Relaxed surfaces of Y2Co17 (P63/mmc)

Miller indices refer to the conventional cell with roughly a = 8.3 Å, c = 8.1 Å. A slab's termination, or an adsorbate's site, needn't be the most stable one. Unless it was free, the lattice is the bulk crystal's, which may come from another functional.

A (0001) slab (68 Co and 8 Y atoms, net moment 115.8 μB), relaxed in r2SCAN with the first 29 atoms held:
76
Lattice="8.2606 0 0 -4.1303 7.1539 0 0 0 30.2943" pbc="T T F"
Co 0 4.769 12.825
Co 2.058 1.188 13.579
Co 6.203 1.188 13.579
Co 4.13 4.778 13.579
Co 4.13 0 13.701
Co -2.065 3.577 13.701
Co 2.065 3.577 13.701
Co 0 2.376 13.823
Co -2.073 5.966 13.823
Co 2.073 5.966 13.823
Co 4.13 2.385 14.577
Y 0 0 15.718
Co 2.914 0.319 15.718
Co 5.346 0.319 15.718
Co 1.733 2.365 15.718
Co 6.528 2.365 15.718
Co 2.949 4.471 15.718
Co 5.312 4.471 15.718
Y 0 4.769 15.718
Co 4.13 2.385 16.859
Co 0 2.376 17.613
Co -2.073 5.966 17.613
Co 2.073 5.966 17.613
Co 4.13 0 17.735
Co -2.065 3.577 17.735
Co 2.065 3.577 17.735
Co 2.058 1.188 17.856
Co 6.203 1.188 17.856
Co 4.13 4.778 17.856
Y 0 4.769 7.549
Y 0 0 7.654
Co 2.879 0.282 7.752
Co 5.382 0.282 7.752
Co 1.683 2.353 7.752
Co 6.577 2.353 7.752
Co 2.935 4.52 7.752
Co 5.326 4.52 7.752
Co 4.13 2.385 8.485
Co 0 2.392 9.507
Co -2.059 5.958 9.507
Co 2.059 5.958 9.507
Co -2.061 3.58 9.673
Co 2.061 3.58 9.673
Co 0 7.149 9.673
Co 2.059 1.189 9.759
Co 6.202 1.189 9.759
Co 4.13 4.777 9.759
Co 0 4.769 10.523
Y 4.13 2.385 11.624
Y 0 0 11.661
Co -1.188 2.668 11.694
Co 1.188 2.668 11.694
Co -2.414 4.791 11.694
Co 2.414 4.791 11.694
Co -1.225 6.849 11.694
Co 1.225 6.849 11.694
Co 0 4.769 18.646
Y 0 0 19.638
Y 4.13 2.385 19.71
Co -1.163 2.728 19.776
Co 1.163 2.728 19.776
Co -2.349 4.783 19.776
Co 2.349 4.783 19.776
Co -1.186 6.797 19.776
Co 1.186 6.797 19.776
Co 0 4.769 21.059
Co 2.155 1.244 21.441
Co 6.106 1.244 21.441
Co 4.13 4.666 21.441
Co 0 2.321 21.812
Co -2.12 5.993 21.812
Co 2.12 5.993 21.812
Co 4.13 0.001 21.888
Co 2.066 3.576 21.888
Co 6.194 3.576 21.888
Co 4.13 2.385 22.429

A (10-10) slab (68 Co and 8 Y atoms, net moment 115.4 μB), relaxed in r2SCAN with the first 25 atoms held:
76
Lattice="8.0677 0 0 0 8.2606 0 0 0 28.7384" pbc="T T F"
Co 6.051 1.181 12.439
Co 6.051 7.079 12.439
Co 0.122 0 12.747
Co 3.912 0 12.747
Co 0.876 4.13 12.738
Co 3.158 4.13 12.738
Y 6.051 4.13 12.738
Co 2.017 1.733 12.758
Co 2.017 6.528 12.758
Co 4.156 2.058 13.934
Co 7.946 2.058 13.934
Co 4.156 6.203 13.934
Co 7.946 6.203 13.934
Co 2.017 2.914 14.804
Co 2.017 5.346 14.804
Y 2.017 0 15.122
Y 6.051 0 15.122
Co 0 4.13 15.122
Co 4.034 4.13 15.122
Co 6.051 2.914 15.441
Co 6.051 5.346 15.441
Co 0.122 2.058 16.31
Co 3.912 2.058 16.31
Co 0.122 6.203 16.31
Co 3.912 6.203 16.31
Co 0.015 0 8.038
Co 4.019 0 8.038
Co 2.017 1.276 8.015
Y 2.017 4.13 8.004
Y 6.051 4.13 8.046
Co 2.017 6.985 8.015
Co 6.051 1.171 8.402
Co 6.051 7.089 8.402
Co 0.078 2.083 9.098
Co 3.956 2.083 9.098
Co 0.078 6.178 9.098
Co 3.956 6.178 9.098
Co 4.128 4.13 10.318
Co 7.973 4.13 10.318
Y 2.017 0 10.41
Co 4.902 0 10.384
Co 7.2 0 10.384
Co 6.051 2.46 10.353
Co 6.051 5.8 10.353
Co 2.017 2.934 10.601
Co 2.017 5.326 10.601
Co 0 2.083 11.551
Co 4.034 2.083 11.551
Co 0 6.178 11.551
Co 4.034 6.178 11.551
Co 4.2 0 17.458
Co 7.901 0 17.458
Co 6.051 1.788 17.495
Y 2.017 4.13 17.529
Co 4.9 4.13 17.518
Co 7.201 4.13 17.518
Co 6.051 6.473 17.495
Co 2.017 1.196 17.78
Co 2.017 7.065 17.78
Co 0.014 2.081 18.704
Co 4.02 2.081 18.704
Co 0.014 6.179 18.704
Co 4.02 6.179 18.704
Co 0.868 0 19.746
Co 3.166 0 19.746
Co 6.051 3.005 19.66
Co 6.051 5.256 19.66
Y 6.051 0 19.832
Co 0.437 4.13 19.957
Co 3.597 4.13 19.957
Co 2.017 2.174 20.064
Co 2.017 6.087 20.064
Co 4.34 2.067 20.936
Co 7.762 2.067 20.936
Co 4.34 6.194 20.936
Co 7.762 6.194 20.936

A (10-11) slab (68 Co and 8 Y atoms, net moment 116.8 μB), relaxed in r2SCAN with the first 30 atoms held:
76
Lattice="8.2606 0 0 4.1303 10.7827 0 0 0 25.5592" pbc="T T F"
Co 2.058 5.339 10.85
Co 6.203 5.339 10.85
Co 5.346 7.757 10.98
Co 11.175 7.757 10.98
Co 4.13 3.799 11.083
Y 8.261 7.545 11.218
Co 8.261 4.369 11.577
Co 6.203 9.934 11.749
Co 10.318 9.934 11.749
Co 2.949 1.561 11.887
Co 5.312 1.561 11.887
Y 8.261 1.363 12.111
Co 2.065 3.663 12.557
Co 6.195 3.663 12.557
Co 4.13 9.054 12.557
Y 4.13 5.963 13.003
Co 7.079 5.765 13.226
Co 9.442 5.765 13.226
Co 6.203 8.175 13.365
Co 10.318 8.175 13.365
Co 4.13 2.957 13.536
Y 8.261 10.564 13.895
Co 8.261 3.527 14.03
Co 5.346 10.352 14.133
Co 11.175 10.352 14.133
Co 2.073 1.987 14.263
Co 6.188 1.987 14.263
Co 8.261 7.569 14.415
Co 2.397 4.368 14.802
Co 5.863 4.368 14.802
Y 8.261 10.592 7.666
Co 5.272 10.532 7.967
Co 11.249 10.532 7.967
Co 2.088 2.145 8.14
Co 6.173 2.145 8.14
Y 8.261 4.664 8.539
Co 8.261 7.83 8.508
Co 4.13 8.251 8.705
Co 2.962 4.249 8.874
Co 5.298 4.249 8.874
Co 6.145 6.747 8.911
Co 10.376 6.747 8.911
Co 8.261 1.658 9.039
Co 6.443 9.073 9.353
Co 10.079 9.073 9.353
Co 4.13 2.037 9.513
Co 2.072 0.616 9.873
Co 6.189 0.616 9.873
Co 4.13 6.036 9.864
Co 4.13 9.968 10.189
Co 1.685 2.966 10.319
Co 6.576 2.966 10.319
Co 8.261 10.473 10.63
Co 4.13 8.152 14.906
Co 8.261 1.297 15.23
Co 6.205 6.7 15.241
Co 10.316 6.7 15.241
Co 8.261 5.263 15.59
Co 6.565 9.008 15.684
Co 9.957 9.008 15.684
Co 4.13 5.758 16.059
Co 2.024 0.626 16.226
Co 6.236 0.626 16.226
Co 1.197 3.009 16.305
Co 7.064 3.009 16.305
Co 4.13 9.913 16.44
Y 4.13 2.642 16.599
Co 8.261 10.28 16.914
Co 2.05 5.163 17.028
Co 6.21 5.163 17.028
Co 2.99 7.647 17.144
Co 5.271 7.647 17.144
Y 8.261 7.45 17.568
Co 8.261 4.404 17.842
Co 6.148 9.732 17.84
Co 10.374 9.732 17.84
